Relaxed structures from a DFT study of NH3 adsorbed on Si-terminated HfSi(210) (axes b < c < a)

They can include metastable forms and reference structures, such as a clean host or a free molecule. Learned potentials proposed many of the starting structures, and made any amorphous part.

A slab (H3Hf24NSi24), relaxed in rev-vdW-DF2 with the first 20 atoms held:
52
Lattice="11.48 0 0 -4.7718 9.3161 0 0 0 22.5" pbc="T T F"
Si 0.788 1.233 6
Si 4.815 4.577 6
Si -1.598 5.891 6
Si 2.429 9.235 6
Hf 9.566 1.217 6.156
Hf 3.223 2.393 6.156
Hf 7.18 5.875 6.156
Hf 0.837 7.051 6.156
Hf 6.514 2.595 6.669
Hf 0.172 3.771 6.669
Hf 4.129 7.253 6.669
Hf -2.214 8.428 6.669
Si 4.923 0.411 6.825
Si 8.95 3.754 6.825
Si 2.537 5.069 6.825
Si 6.564 8.412 6.825
Si 2.329 3.303 8.543
Si 7.395 4.618 8.543
Si -0.057 7.961 8.543
Si 5.009 9.276 8.543
Hf 4.686 4.615 8.746
Hf 0.737 1.11 8.762
Hf -1.648 5.767 8.758
Hf 2.301 9.272 8.763
Hf 4.029 1.343 9.244
Hf 1.646 5.997 9.24
Hf 9.177 2.485 9.254
Si 0.076 3.758 9.347
Hf 6.787 7.141 9.252
Si -2.31 8.418 9.348
Si 6.452 2.532 9.357
Si 4.064 7.186 9.385
Hf 2.231 3.337 11.174
Hf 7.372 4.535 11.185
Hf -0.148 8 11.179
Hf 4.98 9.193 11.19
Si 4.943 3.33 11.332
Si -2.529 6.741 11.343
Si -0.152 2.077 11.359
Si 2.563 7.981 11.363
Hf 1.596 0.096 11.622
Hf 6.74 1.248 11.622
Hf -0.806 4.743 11.618
Hf 4.359 5.898 11.747
Si 1.571 5.853 12.038
Si 6.676 7.224 12.049
Si 3.993 1.201 12.066
Si 9.032 2.548 12.072
N 4.309 5.735 14.106
H 3.967 4.808 14.38
H 5.234 5.877 14.52
H 3.666 6.427 14.504
